Relaxed structures from a DFT study of N on O's site in amorphous Ga-Zn oxide (Ga:Zn = 5:1)

They can include metastable forms and reference structures, such as a clean host or a free molecule. Learned potentials proposed many of the starting structures, and made any amorphous part.

A periodic cell (Ga60NO101Zn12, charge +1), relaxed in r2SCAN:
174
Lattice="12.8622 0 0 0 12.8622 0 0 0 12.8622" pbc="T T T"
Ga 4.983 7.662 0.013
O 2.694 2.137 0.167
O 9.593 8.283 0.166
O 10.546 1.15 0.315
O 2.216 5.802 0.267
O 7.662 1.038 0.466
O 6.679 8.318 0.478
Ga 2.549 9.895 0.497
O 7.956 5.611 0.557
O 1.049 8.804 0.734
O 5.007 5.966 0.752
Ga 8.177 7.33 0.994
O 3.815 8.655 1.044
Ga 9.804 9.96 0.985
O 5.688 11.082 0.962
O 0.521 0.204 1.051
O 0.488 4.073 1.369
O 10.455 4.852 1.43
O 2.857 11.483 1.372
Ga 12.196 5.489 1.504
Ga 11.696 0.683 1.639
Ga 3.459 5.482 1.579
Ga 6.614 9.724 1.721
O 4.864 1.035 1.766
O 8.293 10.514 1.877
Ga 7.074 1.695 2.082
Zn 12.728 8.69 2.237
Zn 4.595 12.009 2.234
O 3.191 3.796 2.341
O 10.946 9.503 2.349
Ga 1.642 12.399 2.442
O 8.374 3.054 2.462
Ga 1.386 3.035 2.574
O 10.704 12.41 2.604
O 5.987 3.085 2.749
O 12.68 6.74 2.731
O 12.369 2.047 2.777
Ga 9.996 3.743 2.84
O 8.395 7.811 2.751
Ga 4.284 2.409 2.907
O 0.461 11.018 2.926
O 2.21 1.404 3.038
Zn 3.918 8.276 2.987
Zn 8.879 11.953 3.127
O 3.305 6.407 3.179
O 5.789 8.937 3.181
O 7.474 0.361 3.328
O 6.402 5.898 3.537
Ga 7.282 4.216 3.584
Ga 11.58 11.073 3.6
N 11.391 2.717 3.668
Ga 9.546 8.838 3.879
Ga 6.857 7.661 4.006
O 5.171 11.8 4.127
O 1.285 3.962 4.236
O 9.081 4.774 4.17
O 0.023 8.996 4.244
O 3.115 9.478 4.247
O 2.408 12.014 4.197
O 9.897 10.621 4.349
Ga 1.428 10.204 4.424
Ga 2.313 5.514 4.456
Ga 12.475 7.197 4.574
O 10.579 7.579 4.731
Ga 2.735 0.827 4.815
O 4.207 1.931 4.774
Ga 12.441 3.78 4.92
Ga 6.649 12.613 4.853
Zn 11.11 1.28 5.032
O 11.808 5.434 5.102
Ga 5.314 5.537 5.065
O 8.052 8.555 5.116
O 12.023 12.375 5.059
O 6.301 4.002 5.247
Ga 10.021 5.908 5.207
Ga 4.277 10.573 5.167
O 1.307 6.744 5.319
O 5.593 7.222 5.617
O 9.484 0.588 5.653
O 3.629 5.046 5.687
O 7.688 11.429 5.799
Ga 5.476 2.591 6.047
Zn 9.772 11.602 6.083
O 6.523 1.061 6.192
O 1.628 0.949 6.256
O 12.271 2.635 6.33
O 5.422 9.649 6.34
Ga 7.247 9.729 6.269
O 1.105 10.61 6.274
Ga 0.434 12.371 6.362
O 3.645 11.486 6.69
Ga 8.309 1.334 6.818
O 8.278 3.121 6.85
Ga 1.444 7.451 7.024
O 2.926 8.566 6.983
O 10.009 5.727 7.058
O 12.478 7.848 7.067
Ga 4.71 7.958 7.101
O 10.582 10.22 7.136
Ga 0.919 2.335 7.291
O 4.834 3.317 7.621
Ga 3.501 4.866 7.576
Zn 12.41 10.005 7.59
Ga 2.441 10.258 7.687
Ga 9.216 4.233 7.828
O 2.164 3.574 7.897
Ga 11.272 6.813 7.943
O 7.808 9.158 7.941
O 4.726 6.204 8.118
Ga 4.854 11.705 8.11
O 12.711 12.175 8.054
O 2.031 6.168 8.19
O 8.834 0.508 8.396
Ga 9.541 9.508 8.409
O 4.487 0.517 8.696
O 6.501 11.254 8.733
O 1.042 9.5 8.751
O 10.022 7.785 8.948
O 5.024 8.605 8.881
O 0.729 1.777 9.028
O 10.272 3.273 8.997
O 8.157 5.265 9.001
Ga 4.915 2.233 9.129
O 12.158 5.815 9.202
O 3.496 10.835 9.182
Ga 6.602 9.485 9.442
Ga 9.861 1.545 9.491
Ga 0.123 0.036 9.732
Ga 1.939 2.995 9.73
Ga 1.076 6.074 9.745
Zn 8.011 12.109 9.651
Ga 5.337 6.851 9.825
Ga 8.671 6.854 9.843
O 6.6 2.475 9.858
O 9.475 10.634 9.85
Ga 7.054 4.252 10.056
Zn 11.184 4.565 10.184
O 7.134 7.757 10.168
Zn 3.43 0.078 10.288
O 3.544 2.412 10.332
O 11.356 0.862 10.356
Ga 3.926 9.464 10.457
O 1.413 4.509 10.629
Ga 0.71 9.526 10.586
O 12.574 11.199 10.603
O 5.762 5.304 10.74
O 1.176 7.566 10.83
O 1.65 0.037 10.908
O 8.871 1.271 11.047
O 5.577 10.109 11.027
Ga 10.89 10.653 11.014
O 9.82 6.195 11.219
O 4.282 7.691 11.168
O 11.703 8.955 11.2
O 2.398 9.911 11.491
O 8.039 3.838 11.613
O 7.664 11.896 11.561
Ga 7.307 2.104 11.745
O 4.753 0.118 11.769
Ga 11.408 2.053 11.829
O 10.813 3.772 11.825
O 0.321 2.341 11.937
Ga 10.934 7.506 11.977
Ga 5.951 11.589 12.081
Ga 9.033 0.011 12.489
Ga 1.404 0.964 12.454
Zn 1.456 3.952 12.522
O 5.773 2.836 12.584
Ga 9.392 4.743 12.585
Ga 1.191 7.217 12.646
O 10.183 11.3 12.62
Zn 6.218 4.763 12.725
Ga 4.436 1.615 12.831
O 12.276 6.532 12.801

A periodic cell (Ga60NO101Zn12, charge +1), relaxed in HSE06:
174
Lattice="12.8622 0 0 0 12.8622 0 0 0 12.8622" pbc="T T T"
Ga 4.983 7.658 0.018
O 2.686 2.136 0.137
O 9.6 8.282 0.175
O 10.551 1.127 0.307
O 2.221 5.807 0.252
O 7.678 1.06 0.479
O 6.681 8.31 0.48
Ga 2.545 9.886 0.498
O 7.966 5.615 0.567
O 1.054 8.792 0.736
O 4.998 5.963 0.751
Ga 8.182 7.332 0.998
O 3.82 8.659 1.041
Ga 9.803 9.958 0.987
O 5.701 11.082 0.962
O 0.515 0.197 1.055
O 0.515 4.091 1.372
O 10.467 4.832 1.427
O 2.847 11.464 1.383
Ga 12.199 5.483 1.489
Ga 11.697 0.692 1.64
Ga 3.448 5.481 1.571
Ga 6.613 9.717 1.718
O 4.819 1.034 1.777
O 8.293 10.496 1.882
Ga 7.136 1.699 2.108
Zn 12.723 8.688 2.235
Zn 4.593 12.003 2.233
O 3.204 3.788 2.335
O 10.949 9.518 2.347
Ga 1.639 12.394 2.443
O 8.401 3.052 2.515
Ga 1.392 3.041 2.573
O 10.709 12.421 2.607
O 6.02 3.067 2.748
O 12.66 6.735 2.715
O 12.339 2.082 2.755
O 8.405 7.809 2.753
Ga 4.313 2.424 2.906
Ga 10.012 3.767 2.864
O 2.16 1.397 3.04
Zn 3.916 8.277 2.987
O 0.462 11.024 2.951
Zn 8.887 11.934 3.121
O 3.282 6.408 3.163
O 5.797 8.914 3.169
O 7.486 0.346 3.334
Ga 7.294 4.216 3.602
O 6.41 5.891 3.562
Ga 11.582 11.094 3.601
N 11.404 2.724 3.664
Ga 9.555 8.837 3.881
Ga 6.87 7.656 4.003
O 5.183 11.789 4.133
O 1.292 3.968 4.229
O 9.086 4.804 4.173
O 0.056 8.972 4.232
O 2.426 12.018 4.194
O 3.122 9.485 4.251
Ga 1.435 10.198 4.426
O 9.913 10.617 4.35
Ga 2.325 5.513 4.455
Ga 12.483 7.184 4.551
O 10.592 7.583 4.731
Ga 2.718 0.841 4.792
O 4.197 1.937 4.759
Ga 12.452 3.783 4.915
Ga 6.657 12.602 4.855
Zn 11.118 1.288 5.044
O 11.806 5.431 5.089
Ga 5.342 5.535 5.099
O 8.056 8.558 5.108
O 12.034 12.383 5.062
O 6.301 3.985 5.246
Ga 10.032 5.921 5.216
Ga 4.275 10.581 5.175
O 1.299 6.718 5.322
O 5.623 7.211 5.647
O 9.498 0.592 5.677
O 3.644 5.058 5.683
O 7.691 11.416 5.796
Ga 5.466 2.577 6.035
Zn 9.768 11.597 6.082
O 1.631 0.951 6.247
O 6.53 1.065 6.173
O 12.286 2.648 6.325
O 5.42 9.636 6.325
Ga 7.241 9.72 6.266
O 1.11 10.609 6.27
Ga 0.448 12.368 6.359
O 3.646 11.464 6.709
Ga 8.309 1.344 6.814
O 8.295 3.127 6.837
Ga 1.441 7.432 7.018
O 2.92 8.547 6.986
O 10.02 5.729 7.062
O 12.485 7.843 7.087
Ga 4.708 7.955 7.101
O 10.58 10.232 7.162
Ga 0.924 2.33 7.286
O 4.827 3.3 7.605
Ga 3.498 4.865 7.569
Zn 12.415 10.005 7.579
Ga 2.44 10.238 7.69
Ga 9.213 4.24 7.822
O 2.165 3.575 7.88
O 7.809 9.159 7.935
Ga 11.275 6.817 7.955
O 12.729 12.185 8.048
O 4.713 6.196 8.124
Ga 4.835 11.692 8.137
O 2.021 6.158 8.19
O 8.807 0.532 8.406
Ga 9.534 9.507 8.414
O 4.504 0.507 8.716
O 6.49 11.233 8.722
O 1.038 9.51 8.756
O 10.014 7.785 8.946
O 5.022 8.592 8.877
O 0.734 1.786 9.021
O 10.262 3.274 8.985
O 8.161 5.261 9.007
Ga 4.925 2.23 9.117
O 12.153 5.821 9.215
O 3.49 10.808 9.184
Ga 6.593 9.472 9.431
Ga 9.847 1.554 9.492
Zn 7.994 12.101 9.633
Ga 0.114 0.042 9.726
Ga 1.943 3.006 9.707
Ga 1.072 6.073 9.746
Ga 5.332 6.851 9.824
Ga 8.669 6.854 9.841
O 6.596 2.49 9.861
O 9.464 10.628 9.855
Ga 7.053 4.258 10.062
Zn 11.179 4.55 10.171
O 7.132 7.753 10.153
Zn 3.42 0.139 10.308
O 11.352 0.881 10.34
O 3.54 2.408 10.298
Ga 3.926 9.465 10.468
O 1.413 4.503 10.618
Ga 0.706 9.535 10.583
O 12.557 11.201 10.598
O 5.764 5.311 10.737
O 1.168 7.565 10.827
O 1.63 0.05 10.907
O 5.579 10.114 11.02
Ga 10.88 10.651 11.015
O 8.882 1.306 11.063
O 9.81 6.208 11.224
O 4.293 7.7 11.171
O 11.698 8.96 11.205
O 2.391 9.902 11.496
O 7.636 11.956 11.546
O 8.019 3.853 11.627
O 4.733 0.112 11.792
Ga 7.305 2.114 11.754
Ga 11.386 2.052 11.827
O 10.788 3.767 11.813
O 0.292 2.34 11.966
Ga 10.932 7.509 11.976
Ga 5.94 11.59 12.079
Ga 9.027 0.024 12.48
Ga 1.381 0.968 12.456
Zn 1.468 3.939 12.513
O 5.762 2.826 12.577
Ga 9.39 4.75 12.583
Ga 1.186 7.214 12.638
O 10.149 11.292 12.61
Zn 6.215 4.762 12.723
O 12.272 6.534 12.795
Ga 4.431 1.608 12.852

A periodic cell (Ga60NO101Zn12, net moment 1 μB), relaxed in r2SCAN:
174
Lattice="12.8622 0 0 0 12.8622 0 0 0 12.8622" pbc="T T T"
Ga 4.402 1.58 0.037
O 2.662 2.173 0.134
O 12.265 6.552 0.089
O 9.601 8.305 0.09
O 10.567 1.115 0.267
O 2.123 5.694 0.386
O 7.814 1.158 0.526
O 7.995 5.591 0.542
O 6.696 8.323 0.453
Ga 2.53 9.875 0.518
O 4.959 5.947 0.619
O 1.087 8.709 0.821
Ga 8.204 7.335 0.916
O 3.858 8.683 1.029
Ga 9.865 9.959 0.983
O 5.727 11.069 1.03
O 0.458 0.318 1.088
O 10.516 4.684 1.329
O 2.813 11.527 1.276
O 0.381 3.9 1.487
Ga 12.212 5.446 1.624
Ga 3.511 5.509 1.608
Ga 11.597 0.654 1.705
O 4.571 1.016 1.839
Ga 6.654 9.681 1.782
O 8.339 10.47 1.876
Ga 7.475 1.776 2.205
Zn 12.731 8.453 2.298
O 10.971 9.322 2.316
Zn 4.535 11.973 2.255
O 3.296 3.814 2.43
O 10.781 12.076 2.41
Ga 1.625 12.458 2.405
O 6.176 3.071 2.523
Ga 1.508 3.222 2.733
Ga 10.329 3.467 2.718
O 8.458 7.757 2.671
Ga 4.504 2.485 2.93
O 8.557 3.153 2.913
O 0.58 11.001 2.878
O 11.383 1.966 3.007
O 12.654 6.588 2.996
Zn 4.052 8.275 2.983
O 3.18 6.52 3.102
O 1.763 1.481 3.221
O 5.91 8.802 3.214
Zn 8.989 11.839 3.154
O 7.644 0.336 3.337
O 5.941 5.869 3.296
Ga 7.183 4.388 3.544
Ga 11.698 10.867 3.58
Ga 9.593 8.757 3.837
Ga 7.003 7.393 4.008
O 5.305 11.704 4.076
O 2.573 12.077 4.07
N 10.851 4.477 4.23
O 3.201 9.516 4.204
O 1.182 4.255 4.278
O 12.781 9.159 4.256
Ga 1.517 10.217 4.371
O 9.998 10.534 4.358
O 8.121 5.722 4.469
Ga 2.198 5.808 4.476
O 4.227 1.931 4.72
Ga 2.712 0.888 4.752
O 10.61 7.481 4.77
Ga 6.725 12.567 4.809
Zn 11.322 1.269 4.879
Ga 12.484 7.412 4.949
Ga 5.16 5.544 4.982
O 8.111 8.55 5.03
O 12.127 12.319 4.985
O 6.076 3.949 5.065
Ga 9.796 5.856 5.057
Ga 12.432 4.234 5.239
Ga 4.378 10.552 5.171
O 1.5 7.27 5.256
O 9.666 0.672 5.641
O 3.49 5.187 5.687
O 5.698 7.125 5.652
O 7.807 11.437 5.77
Zn 9.889 11.646 6.033
O 6.554 1.012 6.133
Ga 5.519 2.557 6.058
O 12.368 2.61 6.083
O 12.425 5.802 6.125
Ga 7.347 9.71 6.189
O 1.25 10.622 6.233
O 1.713 0.913 6.285
O 5.527 9.616 6.302
Ga 0.507 12.34 6.317
Ga 8.361 1.298 6.748
O 3.777 11.498 6.691
O 8.088 3.078 6.823
O 9.955 5.6 6.905
O 3.074 8.622 7.032
Ga 1.514 7.62 7.102
Ga 4.825 7.939 7.086
O 12.526 8.068 7.067
Ga 0.934 2.325 7.217
O 10.646 10.316 7.173
O 4.778 3.299 7.572
Ga 3.446 4.918 7.556
Ga 11.427 6.614 7.626
Ga 9.117 4.198 7.718
Zn 12.473 10.059 7.652
Ga 2.554 10.302 7.68
O 2.096 3.623 7.874
O 7.867 9.132 7.876
O 12.804 12.143 8.018
O 4.725 6.186 8.131
Ga 4.942 11.72 8.14
O 2.027 6.24 8.19
O 8.842 0.47 8.348
Ga 9.617 9.421 8.33
O 4.56 0.512 8.745
O 10.121 7.672 8.737
O 1.169 9.471 8.746
O 6.575 11.224 8.742
O 10.239 3.224 8.84
O 5.115 8.594 8.873
O 0.67 1.789 8.958
O 8.19 5.234 8.984
Ga 4.896 2.263 9.113
O 12.167 5.777 9.114
O 3.562 10.864 9.206
Ga 9.845 1.532 9.441
Ga 6.699 9.452 9.417
Ga 0.122 0.023 9.703
Ga 1.871 3 9.708
Ga 1.048 6.048 9.723
Ga 8.781 6.85 9.725
Zn 8.063 12.072 9.665
O 6.587 2.496 9.829
Ga 5.373 6.853 9.81
O 9.447 10.505 9.835
Ga 7.069 4.258 10.043
Zn 11.143 4.529 10.032
O 7.235 7.733 10.129
Zn 3.435 0.113 10.314
O 11.342 0.833 10.308
O 3.479 2.384 10.267
Ga 3.968 9.474 10.458
O 12.562 11.147 10.509
O 1.419 4.513 10.643
Ga 0.74 9.481 10.568
O 5.785 5.311 10.729
O 1.621 0.049 10.906
O 1.152 7.506 10.863
O 8.854 1.261 11.002
O 5.624 10.093 11.036
Ga 10.886 10.586 10.971
O 4.299 7.696 11.14
O 9.872 6.186 11.176
O 11.747 8.916 11.197
O 2.398 9.864 11.498
O 8.014 3.824 11.62
O 7.635 11.969 11.594
Ga 7.291 2.084 11.73
O 10.764 3.718 11.664
O 4.721 0.079 11.833
Ga 11.408 2.028 11.781
O 0.314 2.359 11.862
Ga 10.964 7.479 11.988
Ga 5.941 11.552 12.131
Ga 9.065 0.014 12.469
Ga 1.366 0.984 12.46
O 5.733 2.78 12.526
Ga 9.423 4.73 12.521
Zn 1.445 3.896 12.57
O 10.179 11.265 12.556
Zn 6.227 4.726 12.702
Ga 1.199 7.156 12.672
Ga 5.008 7.686 12.847

A periodic cell (Ga60NO101Zn12, net moment 1 μB), relaxed in HSE06:
174
Lattice="12.8622 0 0 0 12.8622 0 0 0 12.8622" pbc="T T T"
Ga 4.401 1.58 0.039
O 2.663 2.171 0.107
O 12.26 6.559 0.09
O 9.608 8.307 0.098
O 10.577 1.097 0.265
O 2.129 5.7 0.366
O 7.83 1.171 0.538
O 8.009 5.602 0.537
O 6.7 8.319 0.452
Ga 2.532 9.868 0.518
O 4.959 5.949 0.624
O 1.097 8.701 0.817
Ga 8.21 7.34 0.916
O 3.867 8.687 1.027
Ga 9.862 9.959 0.987
O 5.742 11.068 1.022
O 0.464 0.315 1.1
O 10.524 4.675 1.328
O 2.813 11.507 1.294
O 0.394 3.925 1.497
Ga 3.503 5.51 1.597
Ga 12.207 5.453 1.622
Ga 11.601 0.651 1.708
O 4.554 1.021 1.837
Ga 6.654 9.673 1.776
O 8.338 10.457 1.881
Ga 7.486 1.774 2.219
Zn 4.547 11.974 2.244
Zn 12.73 8.466 2.29
O 10.97 9.333 2.316
O 3.298 3.815 2.419
O 10.787 12.079 2.418
Ga 1.625 12.444 2.41
O 6.181 3.05 2.557
Ga 1.513 3.232 2.735
Ga 10.327 3.466 2.716
O 8.463 7.755 2.67
Ga 4.499 2.485 2.926
O 8.558 3.156 2.916
O 0.58 10.994 2.889
O 11.369 1.963 3.004
O 12.637 6.599 2.987
Zn 4.047 8.283 2.985
O 3.177 6.519 3.087
O 1.763 1.493 3.215
O 5.915 8.787 3.2
Zn 8.992 11.828 3.151
O 7.648 0.328 3.34
O 5.95 5.858 3.322
Ga 7.187 4.378 3.565
Ga 11.698 10.868 3.582
Ga 9.594 8.754 3.838
Ga 7.011 7.387 4.001
O 5.295 11.714 4.087
O 2.556 12.089 4.078
N 10.852 4.474 4.233
O 3.197 9.527 4.209
O 1.188 4.266 4.276
O 12.787 9.15 4.255
Ga 1.511 10.214 4.38
O 10.005 10.526 4.357
O 8.132 5.719 4.467
Ga 2.224 5.802 4.47
Ga 2.698 0.902 4.742
O 4.218 1.938 4.714
O 10.609 7.478 4.765
Ga 6.727 12.562 4.808
Zn 11.323 1.261 4.883
Ga 12.485 7.394 4.912
Ga 5.192 5.54 5.014
O 8.107 8.549 5.021
O 12.14 12.318 4.988
O 6.095 3.945 5.09
Ga 9.798 5.859 5.067
Ga 12.443 4.24 5.237
O 1.497 7.246 5.246
Ga 4.371 10.561 5.179
O 9.671 0.661 5.656
O 3.509 5.188 5.684
O 5.713 7.12 5.676
O 7.799 11.421 5.759
Ga 5.51 2.544 6.047
Zn 9.88 11.63 6.032
O 6.564 1.017 6.119
O 12.378 2.621 6.079
O 12.409 5.81 6.11
Ga 7.336 9.697 6.183
O 1.251 10.621 6.237
O 1.708 0.919 6.277
O 5.519 9.605 6.289
Ga 0.517 12.338 6.32
Ga 8.366 1.301 6.746
O 3.772 11.478 6.71
O 8.118 3.077 6.813
O 9.958 5.603 6.91
O 3.06 8.603 7.039
Ga 1.506 7.593 7.081
Ga 4.817 7.936 7.087
O 12.537 8.061 7.076
Ga 0.932 2.321 7.216
O 10.645 10.323 7.195
O 4.78 3.279 7.565
Ga 3.446 4.915 7.55
Ga 11.429 6.622 7.623
Zn 12.478 10.056 7.642
Ga 9.121 4.202 7.719
Ga 2.548 10.28 7.689
O 2.104 3.617 7.856
O 7.869 9.139 7.868
O 12.814 12.157 8.018
O 4.713 6.178 8.139
O 2.016 6.226 8.181
Ga 4.925 11.707 8.163
Ga 9.612 9.42 8.336
O 8.825 0.489 8.36
O 10.114 7.673 8.733
O 6.563 11.206 8.733
O 4.569 0.501 8.764
O 10.239 3.223 8.833
O 1.159 9.492 8.759
O 5.113 8.581 8.867
O 0.678 1.801 8.957
O 8.196 5.226 8.991
Ga 4.91 2.253 9.104
O 12.164 5.782 9.109
O 3.559 10.838 9.209
Ga 9.839 1.538 9.444
Ga 6.692 9.439 9.402
Zn 8.052 12.06 9.647
Ga 0.115 0.029 9.702
Ga 1.885 3.01 9.685
Ga 1.043 6.05 9.717
Ga 8.782 6.846 9.721
O 6.585 2.504 9.838
Ga 5.372 6.851 9.808
O 9.447 10.502 9.839
Ga 7.07 4.259 10.048
Zn 11.15 4.516 10.018
O 7.235 7.728 10.109
O 3.485 2.388 10.242
Zn 3.426 0.15 10.332
O 11.345 0.856 10.299
Ga 3.971 9.475 10.47
O 12.55 11.157 10.519
O 1.411 4.507 10.625
Ga 0.736 9.495 10.572
O 5.789 5.315 10.725
O 1.606 0.068 10.909
O 1.142 7.503 10.859
O 8.875 1.296 11.021
O 5.629 10.098 11.03
Ga 10.88 10.589 10.976
O 4.314 7.705 11.143
O 9.869 6.202 11.178
O 11.747 8.926 11.205
O 2.396 9.857 11.504
O 8.004 3.837 11.63
O 7.616 12.025 11.575
Ga 7.301 2.093 11.744
O 10.751 3.724 11.656
O 4.707 0.073 11.848
Ga 11.388 2.033 11.783
O 0.287 2.363 11.902
Ga 10.964 7.487 11.988
Ga 5.94 11.556 12.123
Ga 9.062 0.026 12.464
Ga 1.349 0.993 12.465
O 5.738 2.772 12.535
Ga 9.425 4.741 12.514
Zn 1.443 3.896 12.562
O 10.15 11.261 12.552
Zn 6.228 4.731 12.696
Ga 1.193 7.155 12.664
Ga 5.012 7.685 12.851

A periodic cell (Ga60NO101Zn12, charge -1), relaxed in r2SCAN:
174
Lattice="12.8622 0 0 0 12.8622 0 0 0 12.8622" pbc="T T T"
Ga 4.391 1.582 0.047
O 2.652 2.161 0.145
O 9.572 8.34 0.104
O 10.544 1.095 0.265
O 12.177 6.579 0.325
O 2.135 5.698 0.369
O 7.797 1.155 0.519
O 7.987 5.607 0.501
O 6.684 8.327 0.46
Ga 2.54 9.873 0.507
O 4.959 5.94 0.612
O 1.079 8.75 0.796
Ga 8.195 7.338 0.914
O 3.862 8.685 1.039
Ga 9.87 9.979 1.013
O 5.727 11.067 1.029
O 0.447 0.291 1.081
O 10.48 4.544 1.216
O 2.82 11.523 1.287
O 0.36 3.98 1.577
Ga 3.505 5.507 1.599
Ga 11.583 0.608 1.694
O 4.595 1.017 1.847
Ga 6.653 9.68 1.788
O 8.332 10.476 1.893
Ga 12.042 5.417 2.029
Ga 7.464 1.769 2.204
Zn 4.539 11.973 2.249
Zn 12.763 8.538 2.302
O 10.967 9.31 2.342
O 3.319 3.807 2.404
O 10.773 12.019 2.389
Ga 1.622 12.461 2.405
O 6.181 3.084 2.505
Ga 1.53 3.241 2.737
Ga 10.313 3.409 2.705
O 8.476 7.75 2.673
Ga 4.517 2.49 2.938
O 0.578 11.002 2.867
O 11.343 1.888 3.005
O 8.551 3.093 2.983
Zn 4.066 8.283 2.995
O 3.253 6.5 3.131
O 0.03 6.738 3.059
O 1.777 1.486 3.203
O 5.925 8.802 3.226
Zn 8.988 11.837 3.175
O 7.624 0.318 3.329
O 5.99 5.881 3.289
Ga 7.204 4.38 3.551
Ga 11.705 10.872 3.624
N 11.099 4.669 3.824
Ga 9.615 8.758 3.849
Ga 7.042 7.378 4.01
O 5.284 11.706 4.076
O 2.532 12.091 4.103
O 3.2 9.534 4.203
O 1.268 4.239 4.311
O 12.767 9.245 4.33
O 8.199 5.683 4.44
Ga 1.523 10.256 4.393
O 9.991 10.547 4.38
Ga 2.174 5.855 4.476
O 4.23 1.936 4.725
Ga 2.696 0.917 4.757
O 10.647 7.499 4.762
Ga 6.707 12.565 4.805
Zn 11.313 1.283 4.892
Ga 5.13 5.568 4.937
Ga 9.941 5.784 4.851
Ga 12.533 7.44 4.912
O 6.048 3.966 5.04
O 8.124 8.553 5.028
O 12.128 12.329 5.003
Ga 12.409 4.26 5.09
Ga 4.378 10.552 5.185
O 1.55 7.334 5.291
O 5.717 7.119 5.648
O 9.654 0.682 5.661
O 3.484 5.237 5.698
O 7.795 11.442 5.77
O 12.339 2.665 6.025
O 6.529 0.999 6.133
Ga 5.545 2.581 6.069
O 12.47 5.801 6.057
Zn 9.883 11.654 6.056
Ga 7.35 9.709 6.179
O 1.684 0.959 6.287
O 5.532 9.61 6.298
O 1.268 10.646 6.272
Ga 0.512 12.36 6.337
O 3.791 11.505 6.704
Ga 8.332 1.283 6.763
O 10.01 5.503 6.75
O 7.974 3.052 6.875
Ga 1.52 7.632 7.139
Ga 4.836 7.933 7.082
O 12.533 8.057 7.088
O 3.091 8.633 7.065
Ga 0.881 2.39 7.192
O 10.654 10.325 7.186
Ga 11.428 6.565 7.531
O 4.765 3.31 7.571
Ga 9.107 4.195 7.626
Ga 3.442 4.938 7.553
Zn 12.484 10.041 7.655
Ga 2.56 10.307 7.705
O 2.08 3.65 7.871
O 7.872 9.141 7.864
O 12.796 12.142 8.03
O 4.737 6.193 8.128
O 2.043 6.265 8.245
Ga 4.95 11.732 8.153
O 8.836 0.437 8.347
Ga 9.629 9.385 8.315
O 10.234 3.166 8.715
O 10.115 7.622 8.663
O 6.577 11.221 8.749
O 4.563 0.521 8.761
O 1.177 9.45 8.774
O 0.624 1.825 8.939
O 5.131 8.598 8.873
O 8.254 5.216 8.968
O 12.163 5.74 9.038
Ga 4.884 2.279 9.113
O 3.568 10.877 9.22
Ga 9.831 1.524 9.428
Ga 6.72 9.444 9.414
Ga 0.1 0.021 9.707
Ga 1.847 3.015 9.695
Ga 1.009 6.047 9.742
Ga 8.825 6.833 9.739
Zn 8.076 12.047 9.673
O 6.579 2.497 9.821
Ga 5.395 6.853 9.804
O 9.443 10.458 9.835
Zn 11.18 4.441 9.905
Ga 7.104 4.252 10.013
O 7.263 7.721 10.11
Zn 3.422 0.128 10.32
O 11.325 0.821 10.308
O 3.455 2.397 10.253
Ga 3.978 9.466 10.452
O 12.552 11.126 10.516
Ga 0.724 9.443 10.6
O 1.332 4.494 10.656
O 5.811 5.301 10.698
O 1.598 0.085 10.896
O 1.064 7.462 10.939
O 8.83 1.246 10.987
O 5.63 10.087 11.037
Ga 10.875 10.556 10.983
O 4.315 7.69 11.134
O 9.89 6.208 11.204
O 11.729 8.895 11.239
O 10.699 3.67 11.51
O 2.407 9.853 11.488
O 8.003 3.819 11.615
O 7.632 11.947 11.597
Ga 7.276 2.086 11.724
O 4.71 0.076 11.838
Ga 11.371 2.021 11.782
O 0.265 2.367 11.94
Ga 10.966 7.467 12.094
Ga 5.933 11.548 12.129
Ga 9.049 0.006 12.466
Ga 1.351 0.998 12.47
O 5.717 2.78 12.513
Ga 9.441 4.72 12.49
Zn 1.299 3.951 12.623
O 10.168 11.262 12.556
Zn 6.239 4.733 12.683
Ga 1.088 7.114 12.773
Ga 5 7.68 12.851
